Relaxed structures from a DFT study of these cases:
- MoCl5 adsorbed on bare NiAl(110)
- the reaction MoCl5 → MoCl4* + Cl* on bare NiAl(110)

They can include metastable forms and reference structures, such as a clean host or a free molecule. Learned potentials proposed many of the starting structures, and made any amorphous part.

A slab (Al32Cl5MoNi32, net moment 2.6 μB), relaxed in r2SCAN+rVV10 with the first 32 atoms held:
70
Lattice="11.4299 0 0 -5.7149 8.0822 0 0 0 25" pbc="T T F"
Al 1.429 0 6
Al 4.286 0 6
Al 7.144 0 6
Al 10.001 0 6
Ni 0 2.021 6
Ni 2.858 2.021 6
Ni 5.715 2.021 6
Ni 8.572 2.021 6
Al -1.429 4.041 6
Al 1.429 4.041 6
Al 4.286 4.041 6
Al 7.144 4.041 6
Ni -2.858 6.062 6
Ni 0 6.062 6
Ni 2.858 6.062 6
Ni 5.715 6.062 6
Ni 0 0 8.021
Ni 2.858 0 8.021
Ni 5.715 0 8.021
Ni 8.572 0 8.021
Al -1.429 2.021 8.021
Al 1.429 2.021 8.021
Al 4.286 2.021 8.021
Al 7.144 2.021 8.021
Ni -2.858 4.041 8.021
Ni 0 4.041 8.021
Ni 2.858 4.041 8.021
Ni 5.715 4.041 8.021
Al -4.286 6.062 8.021
Al -1.429 6.062 8.021
Al 1.429 6.062 8.021
Al 4.286 6.062 8.021
Al 1.449 0 10.023
Al 4.298 0 10.005
Al 7.132 0 10.006
Al 9.98 0 10.022
Ni 5.715 2.021 9.974
Al -1.427 4.044 10.014
Al 1.427 4.044 10.014
Al 4.288 4.038 10.015
Al 7.142 4.039 10.015
Ni 0 6.061 9.974
Ni 0 2.015 10.055
Ni 2.835 2.019 10.052
Ni 8.595 2.02 10.052
Ni -2.88 6.063 10.052
Ni 2.88 6.063 10.052
Ni 5.715 6.068 10.055
Ni -0.001 0 11.878
Ni 2.937 0 11.887
Ni 5.716 0 11.915
Ni 8.495 0 11.887
Ni -2.857 4.041 11.889
Ni 0 4.021 11.892
Ni 2.857 4.041 11.889
Ni 5.715 4.061 11.892
Al 4.33 2.037 12.102
Al 7.101 2.037 12.102
Al -1.385 6.045 12.102
Al 1.386 6.045 12.102
Al 1.433 2.012 12.28
Al 9.996 2.012 12.283
Al -4.281 6.071 12.28
Al 4.281 6.07 12.283
Mo 11.426 0 14.47
Cl 1.712 1.8 14.552
Cl 9.715 1.801 14.555
Cl -4.003 6.283 14.552
Cl 4 6.282 14.555
Cl 0.006 0 16.806

A slab (Al32Cl5MoNi32, net moment 2.2 μB), relaxed in r2SCAN+rVV10 with the first 32 atoms held:
70
Lattice="11.4299 0 0 -5.7149 8.0822 0 0 0 25" pbc="T T F"
Al 1.429 0 6
Al 4.286 0 6
Al 7.144 0 6
Al 10.001 0 6
Ni 0 2.021 6
Ni 2.858 2.021 6
Ni 5.715 2.021 6
Ni 8.572 2.021 6
Al -1.429 4.041 6
Al 1.429 4.041 6
Al 4.286 4.041 6
Al 7.144 4.041 6
Ni -2.858 6.062 6
Ni 0 6.062 6
Ni 2.858 6.062 6
Ni 5.715 6.062 6
Ni 0 0 8.021
Ni 2.858 0 8.021
Ni 5.715 0 8.021
Ni 8.572 0 8.021
Al -1.429 2.021 8.021
Al 1.429 2.021 8.021
Al 4.286 2.021 8.021
Al 7.144 2.021 8.021
Ni -2.858 4.041 8.021
Ni 0 4.041 8.021
Ni 2.858 4.041 8.021
Ni 5.715 4.041 8.021
Al -4.286 6.062 8.021
Al -1.429 6.062 8.021
Al 1.429 6.062 8.021
Al 4.286 6.062 8.021
Al 10.009 0.003 10.021
Ni 0.012 2.028 9.97
Ni 8.563 2.023 10.046
Al -1.434 4.034 10.033
Al 4.233 4.037 10.041
Ni -2.844 6.042 10
Ni 0.002 6.049 9.983
Ni 5.685 6.041 10.04
Al -4.285 8.07 9.98
Al -1.426 8.072 10.031
Al 1.426 8.077 9.991
Ni 2.869 2.016 10.072
Ni 5.705 2.034 10.081
Al 1.452 4.042 10.06
Al 7.155 4.034 10.056
Ni 2.874 6.059 10.079
Ni -0.011 4.036 11.909
Ni 5.599 4.058 11.918
Ni -5.662 8.076 11.881
Ni -2.909 8.065 11.893
Ni 0.048 8.074 11.894
Ni 2.835 8.079 11.893
Ni -2.793 4.048 11.987
Al -4.263 6.062 12.04
Al -1.373 1.982 12.079
Al 1.382 1.988 12.082
Ni 2.815 4.045 12.142
Al -1.41 6.073 12.116
Al 1.382 6.093 12.095
Al 4.285 1.958 12.192
Al 7.169 1.984 12.158
Al 4.317 6.12 12.242
Cl 7.47 3.236 14.112
Mo 4.818 3.936 14.343
Cl 2.462 4.11 14.409
Cl 4.494 1.512 14.465
Cl 4.787 6.401 14.504
Cl 5.465 3.923 16.572

A slab (Al32Cl5MoNi32, net moment 2.3 μB), relaxed in r2SCAN+rVV10 with the first 32 atoms held:
70
Lattice="11.4299 0 0 -5.7149 8.0822 0 0 0 25" pbc="T T F"
Al 1.429 0 6
Al 4.286 0 6
Al 7.144 0 6
Al 10.001 0 6
Ni 0 2.021 6
Ni 2.858 2.021 6
Ni 5.715 2.021 6
Ni 8.572 2.021 6
Al -1.429 4.041 6
Al 1.429 4.041 6
Al 4.286 4.041 6
Al 7.144 4.041 6
Ni -2.858 6.062 6
Ni 0 6.062 6
Ni 2.858 6.062 6
Ni 5.715 6.062 6
Ni 0 0 8.021
Ni 2.858 0 8.021
Ni 5.715 0 8.021
Ni 8.572 0 8.021
Al -1.429 2.021 8.021
Al 1.429 2.021 8.021
Al 4.286 2.021 8.021
Al 7.144 2.021 8.021
Ni -2.858 4.041 8.021
Ni 0 4.041 8.021
Ni 2.858 4.041 8.021
Ni 5.715 4.041 8.021
Al -4.286 6.062 8.021
Al -1.429 6.062 8.021
Al 1.429 6.062 8.021
Al 4.286 6.062 8.021
Al 4.279 0.003 10.021
Ni 2.848 2.027 9.97
Ni 5.725 2.024 10.046
Al -1.376 4.035 10.042
Al 4.29 4.035 10.028
Ni -2.826 6.041 10.041
Ni 2.855 6.05 9.984
Ni 5.702 6.045 9.997
Al -4.286 8.07 9.98
Al 1.429 8.077 9.992
Al 4.283 8.073 10.032
Ni -0.011 2.016 10.072
Ni 8.58 2.032 10.083
Al 1.406 4.041 10.06
Al 7.133 4.034 10.057
Ni -0.017 6.058 10.079
Ni 2.872 4.036 11.908
Ni -2.741 4.055 11.92
Ni -5.661 8.064 11.892
Ni -2.908 8.074 11.882
Ni 0.02 8.078 11.895
Ni 2.806 8.074 11.895
Ni 5.642 4.046 11.978
Al 7.119 6.059 12.039
Al 1.478 1.987 12.08
Al 4.232 1.982 12.084
Ni 0.043 4.045 12.142
Al 1.475 6.093 12.095
Al 4.269 6.074 12.116
Al 7.116 1.985 12.164
Al 10.004 1.956 12.189
Al -1.461 6.119 12.249
Cl 6.853 3.222 14.131
Mo -1.95 3.923 14.351
Cl 0.407 4.11 14.407
Cl 9.816 1.501 14.463
Cl -1.933 6.388 14.512
Cl -2.565 3.907 16.588

A slab (Al32Cl5MoNi32, net moment 2.6 μB), relaxed in r2SCAN+rVV10 with the first 32 atoms held:
70
Lattice="11.4299 0 0 -5.7149 8.0822 0 0 0 25" pbc="T T F"
Al 1.429 0 6
Al 4.286 0 6
Al 7.144 0 6
Al 10.001 0 6
Ni 0 2.021 6
Ni 2.858 2.021 6
Ni 5.715 2.021 6
Ni 8.572 2.021 6
Al -1.429 4.041 6
Al 1.429 4.041 6
Al 4.286 4.041 6
Al 7.144 4.041 6
Ni -2.858 6.062 6
Ni 0 6.062 6
Ni 2.858 6.062 6
Ni 5.715 6.062 6
Ni 0 0 8.021
Ni 2.858 0 8.021
Ni 5.715 0 8.021
Ni 8.572 0 8.021
Al -1.429 2.021 8.021
Al 1.429 2.021 8.021
Al 4.286 2.021 8.021
Al 7.144 2.021 8.021
Ni -2.858 4.041 8.021
Ni 0 4.041 8.021
Ni 2.858 4.041 8.021
Ni 5.715 4.041 8.021
Al -4.286 6.062 8.021
Al -1.429 6.062 8.021
Al 1.429 6.062 8.021
Al 4.286 6.062 8.021
Al 7.145 0.002 10.015
Al 10 0.004 10.014
Ni 8.572 2.02 9.974
Al -1.442 4.041 10.005
Al 1.409 4.042 10.024
Al 4.308 4.041 10.021
Al 7.155 4.041 10.006
Ni -2.859 6.063 9.974
Al -4.285 8.08 10.015
Al -1.43 8.079 10.014
Ni 0.022 2.023 10.053
Ni 2.858 2.027 10.054
Ni 5.693 2.022 10.052
Ni 0.022 6.06 10.053
Ni 2.859 6.056 10.055
Ni 5.693 6.061 10.051
Ni 2.859 0.021 11.892
Ni 5.714 0.001 11.89
Ni 11.428 0 11.89
Ni -2.859 4.042 11.916
Ni -0.081 4.041 11.887
Ni 2.864 4.041 11.879
Ni 5.791 4.042 11.887
Ni 2.859 8.063 11.893
Al 7.186 2.004 12.102
Al 9.957 2.005 12.103
Al -4.244 6.079 12.102
Al -1.473 6.079 12.102
Al 1.425 2.031 12.278
Al 4.292 2.03 12.285
Al 1.425 6.053 12.278
Al 4.292 6.054 12.285
Cl 1.144 2.241 14.55
Mo 2.86 4.04 14.471
Cl 1.144 5.838 14.549
Cl 4.571 2.24 14.558
Cl 4.572 5.842 14.557
Cl 2.852 4.043 16.807

A slab (Al32Cl5MoNi32, net moment 2.3 μB), relaxed in r2SCAN+rVV10 with the first 32 atoms held:
70
Lattice="11.4299 0 0 -5.7149 8.0822 0 0 0 25" pbc="T T F"
Al 1.429 0 6
Al 4.286 0 6
Al 7.144 0 6
Al 10.001 0 6
Ni 0 2.021 6
Ni 2.858 2.021 6
Ni 5.715 2.021 6
Ni 8.572 2.021 6
Al -1.429 4.041 6
Al 1.429 4.041 6
Al 4.286 4.041 6
Al 7.144 4.041 6
Ni -2.858 6.062 6
Ni 0 6.062 6
Ni 2.858 6.062 6
Ni 5.715 6.062 6
Ni 0 0 8.021
Ni 2.858 0 8.021
Ni 5.715 0 8.021
Ni 8.572 0 8.021
Al -1.429 2.021 8.021
Al 1.429 2.021 8.021
Al 4.286 2.021 8.021
Al 7.144 2.021 8.021
Ni -2.858 4.041 8.021
Ni 0 4.041 8.021
Ni 2.858 4.041 8.021
Ni 5.715 4.041 8.021
Al -4.286 6.062 8.021
Al -1.429 6.062 8.021
Al 1.429 6.062 8.021
Al 4.286 6.062 8.021
Al 1.429 0.013 9.98
Al 7.144 0.006 9.992
Al 9.999 0.01 10.032
Ni -0.014 2.038 9.996
Ni 2.889 2.042 10.041
Ni 8.57 2.033 9.984
Al -1.425 4.048 10.028
Al 4.339 4.047 10.042
Ni -2.867 6.055 9.97
Ni 0.009 6.059 10.045
Al -1.436 8.08 10.022
Ni 5.698 2.025 10.08
Al 1.418 4.049 10.055
Al 7.121 4.041 10.06
Ni 2.865 6.051 10.082
Ni 5.705 6.067 10.072
Ni 0.056 0.019 11.892
Ni 2.806 0.009 11.882
Ni 5.736 0.005 11.895
Ni 8.521 0.009 11.895
Ni -2.842 4.047 11.908
Ni 2.97 4.029 11.917
Al 1.403 2.024 12.038
Ni -0.071 4.037 11.977
Al 7.19 1.991 12.095
Al 9.984 2.009 12.116
Ni 5.758 4.038 12.141
Al -4.236 6.095 12.081
Al -1.482 6.101 12.084
Al 4.254 1.966 12.245
Al 1.401 6.098 12.163
Al 4.29 6.126 12.187
Cl 1.145 4.857 14.132
Mo 3.766 4.162 14.349
Cl 6.125 3.972 14.405
Cl 3.778 1.696 14.507
Cl 4.105 6.586 14.459
Cl 3.165 4.181 16.591

A slab (Al32Cl5MoNi32, net moment 2.6 μB), relaxed in r2SCAN+rVV10 with the first 32 atoms held:
70
Lattice="11.4299 0 0 -5.7149 8.0822 0 0 0 25" pbc="T T F"
Al 1.429 0 6
Al 4.286 0 6
Al 7.144 0 6
Al 10.001 0 6
Ni 0 2.021 6
Ni 2.858 2.021 6
Ni 5.715 2.021 6
Ni 8.572 2.021 6
Al -1.429 4.041 6
Al 1.429 4.041 6
Al 4.286 4.041 6
Al 7.144 4.041 6
Ni -2.858 6.062 6
Ni 0 6.062 6
Ni 2.858 6.062 6
Ni 5.715 6.062 6
Ni 0 0 8.021
Ni 2.858 0 8.021
Ni 5.715 0 8.021
Ni 8.572 0 8.021
Al -1.429 2.021 8.021
Al 1.429 2.021 8.021
Al 4.286 2.021 8.021
Al 7.144 2.021 8.021
Ni -2.858 4.041 8.021
Ni 0 4.041 8.021
Ni 2.858 4.041 8.021
Ni 5.715 4.041 8.021
Al -4.286 6.062 8.021
Al -1.429 6.062 8.021
Al 1.429 6.062 8.021
Al 4.286 6.062 8.021
Al 1.44 0 10.005
Al 4.274 0 10.005
Al 7.123 0 10.023
Al 10.022 0 10.021
Ni 2.857 2.021 9.974
Al -1.43 4.045 10.014
Al 1.43 4.038 10.014
Al 4.285 4.038 10.015
Al 7.145 4.044 10.015
Ni -2.858 6.062 9.974
Ni -0.023 2.02 10.052
Ni 5.738 2.019 10.052
Ni 8.573 2.015 10.055
Ni 0.023 6.063 10.052
Ni 2.858 6.068 10.055
Ni 5.692 6.063 10.052
Ni 0.076 0 11.886
Ni 2.857 0 11.915
Ni 5.636 0 11.887
Ni 8.576 0 11.879
Ni 0 4.042 11.89
Ni 5.715 4.041 11.89
Ni 8.573 4.022 11.892
Ni 2.858 4.061 11.892
Al 1.472 2.037 12.102
Al 4.243 2.037 12.102
Al -4.243 6.046 12.102
Al -1.472 6.046 12.102
Al -1.423 2.013 12.283
Al 7.139 2.012 12.281
Al 1.424 6.071 12.281
Al 4.291 6.07 12.283
Mo 8.573 0 14.471
Cl -1.144 1.8 14.555
Cl 6.86 1.799 14.553
Cl 1.145 6.283 14.553
Cl 4.571 6.282 14.555
Cl 8.573 0.001 16.808

A slab (Al32Cl5MoNi32, net moment 1.8 μB), relaxed in r2SCAN+rVV10 with the first 32 atoms held:
70
Lattice="11.4299 0 0 -5.7149 8.0822 0 0 0 25" pbc="T T F"
Al 1.429 0 6
Al 4.286 0 6
Al 7.144 0 6
Al 10.001 0 6
Ni 0 2.021 6
Ni 2.858 2.021 6
Ni 5.715 2.021 6
Ni 8.572 2.021 6
Al -1.429 4.041 6
Al 1.429 4.041 6
Al 4.286 4.041 6
Al 7.144 4.041 6
Ni -2.858 6.062 6
Ni 0 6.062 6
Ni 2.858 6.062 6
Ni 5.715 6.062 6
Ni 0 0 8.021
Ni 2.858 0 8.021
Ni 5.715 0 8.021
Ni 8.572 0 8.021
Al -1.429 2.021 8.021
Al 1.429 2.021 8.021
Al 4.286 2.021 8.021
Al 7.144 2.021 8.021
Ni -2.858 4.041 8.021
Ni 0 4.041 8.021
Ni 2.858 4.041 8.021
Ni 5.715 4.041 8.021
Al -4.286 6.062 8.021
Al -1.429 6.062 8.021
Al 1.429 6.062 8.021
Al 4.286 6.062 8.021
Ni -0.012 2.024 10.03
Ni 8.584 2.022 10.034
Al -1.43 4.025 10.013
Al 7.14 4.031 10.048
Ni -2.855 6.029 10.014
Ni -0.003 6.026 10.008
Al -4.278 8.069 9.973
Al -1.427 8.073 10.018
Al 1.42 8.075 9.973
Al 4.288 8.062 10.025
Ni 2.886 2.02 10.062
Ni 5.689 2.027 10.051
Al 1.451 4.03 10.078
Al 4.263 4.04 10.062
Ni 5.704 6.044 10.067
Ni 2.87 6.051 10.082
Ni -0.035 4.064 11.947
Ni -5.638 8.068 11.884
Ni -2.905 8.067 11.896
Ni 0.052 8.071 11.885
Ni 2.783 8.07 11.892
Ni 5.666 4.028 12.024
Ni -2.83 4.06 11.954
Al 9.999 1.869 12.105
Al 1.428 1.975 12.051
Al 7.138 2.014 12.074
Ni 2.872 4.028 12.134
Al -4.26 6.038 12.111
Al 1.39 6.077 12.089
Al -1.431 6.151 12.057
Al 4.307 1.925 12.234
Al 4.306 6.136 12.218
Cl -1.4 3.439 13.811
Mo 4.876 4.034 14.27
Cl 2.494 4.038 14.392
Cl 4.656 6.451 14.529
Cl 4.651 1.625 14.55
Cl 6.72 4.034 15.625
